Relaxed structures: I4/mmm Ca4As2O(001) on R-3m Ca2AsI(10-14)

2 cells of Ca4As2O(001) on 1 of Ca2AsI(10-14), with [010] along [1-210]; the film is strained by −1.1% and −3.5% in the plane and +1.3% along its normal. The learned potential PET-MAD placed the film on the substrate, for up to three pairs of terminations. DFT then relaxed up to 6 Å on each side of the interface, with the rest of the substrate held and the rest of the film rigid, and the same atoms of each slab alone.

The interface (18 As, 36 Ca, 6 I and 6 O atoms), relaxed in r2SCAN+rVV10:
66
Lattice="4.372 0 0 0 8.961 0 0 0 53.76" pbc="T T F"
I 2.186 2.826 7.295
Ca 4.368 5.431 7.33
As 2.182 7.234 7.359
Ca 4.366 0.179 7.607
Ca 2.181 7.485 10.269
As 4.37 0.432 10.491
I 4.372 4.909 10.536
Ca 2.186 2.34 10.691
Ca 0 0.659 13.378
As 2.186 2.562 13.607
I 2.186 7.042 13.607
Ca 0 4.465 13.837
Ca 2.186 2.792 16.506
I 0 0.214 16.736
As 0 4.695 16.736
Ca 2.186 6.598 16.965
Ca 4.37 4.917 19.59
I 2.184 2.322 19.835
As 2.184 6.803 19.899
Ca 4.37 8.699 20.053
I 4.368 4.417 22.792
As 4.368 0.049 22.916
Ca 2.182 7.064 22.884
Ca 2.182 1.897 23.211
Ca 4.367 8.885 25.732
Ca 4.366 4.478 25.87
As 2.18 2.238 26.235
As 2.18 6.668 26.212
Ca 4.366 2.203 28.378
Ca 2.18 4.451 28.414
O 4.366 4.452 28.361
Ca 4.366 6.698 28.389
Ca 2.18 8.931 28.362
O 4.366 8.93 28.421
As 2.18 2.211 30.521
As 2.18 6.691 30.521
Ca 4.366 4.451 31.053
Ca 4.366 8.931 31.053
Ca 2.18 2.21 33.482
Ca 2.18 6.691 33.482
As 4.366 4.451 34.014
As 4.366 8.931 34.014
O 2.18 2.211 36.156
Ca 4.366 2.211 36.155
Ca 2.18 4.451 36.156
O 2.18 6.691 36.156
Ca 4.366 6.691 36.155
Ca 2.18 8.931 36.156
As 4.366 4.451 38.296
As 4.366 8.931 38.296
Ca 2.18 2.21 38.828
Ca 2.18 6.691 38.828
Ca 4.366 4.45 41.258
Ca 4.366 8.931 41.258
As 2.18 2.211 41.79
As 2.18 6.691 41.79
Ca 4.365 2.21 43.942
Ca 2.18 4.449 43.93
Ca 4.365 6.69 43.942
Ca 2.18 8.93 43.93
O 4.365 4.45 44.001
O 4.365 8.93 44.001
As 2.178 2.208 46.08
As 2.178 6.689 46.08
Ca 4.364 4.455 46.501
Ca 4.364 8.935 46.501

The strained slab of I4/mmm Ca4As2O(001) alone (12 As, 24 Ca and 6 O atoms), relaxed in r2SCAN+rVV10:
42
Lattice="4.372 0 0 0 8.961 0 0 0 34.56" pbc="T T F"
Ca 4.367 4.457 6.937
Ca 4.364 8.936 6.935
As 2.179 2.208 7.357
As 2.179 6.692 7.355
O 4.367 4.451 9.432
O 4.366 8.93 9.443
Ca 4.367 2.211 9.494
Ca 2.181 4.452 9.505
Ca 4.367 6.692 9.494
Ca 2.179 8.931 9.505
As 2.181 2.211 11.645
As 2.181 6.692 11.645
Ca 4.367 4.451 12.177
Ca 4.367 8.932 12.177
Ca 2.181 2.211 14.606
Ca 2.181 6.691 14.606
As 4.367 4.452 15.139
As 4.367 8.932 15.139
O 2.181 2.211 17.28
Ca 4.367 2.211 17.279
Ca 2.181 4.452 17.28
O 2.181 6.692 17.28
Ca 4.367 6.692 17.279
Ca 2.181 8.932 17.28
As 4.367 4.452 19.42
As 4.367 8.932 19.42
Ca 2.181 2.211 19.952
Ca 2.181 6.692 19.952
Ca 4.367 4.451 22.381
Ca 4.367 8.932 22.381
As 2.181 2.211 22.914
As 2.181 6.692 22.914
Ca 4.366 2.211 25.066
Ca 2.18 4.45 25.054
O 4.366 4.45 25.125
Ca 4.366 6.691 25.066
Ca 2.18 8.931 25.054
O 4.366 8.931 25.125
As 2.179 2.209 27.204
As 2.179 6.69 27.204
Ca 4.365 4.455 27.625
Ca 4.365 8.936 27.625
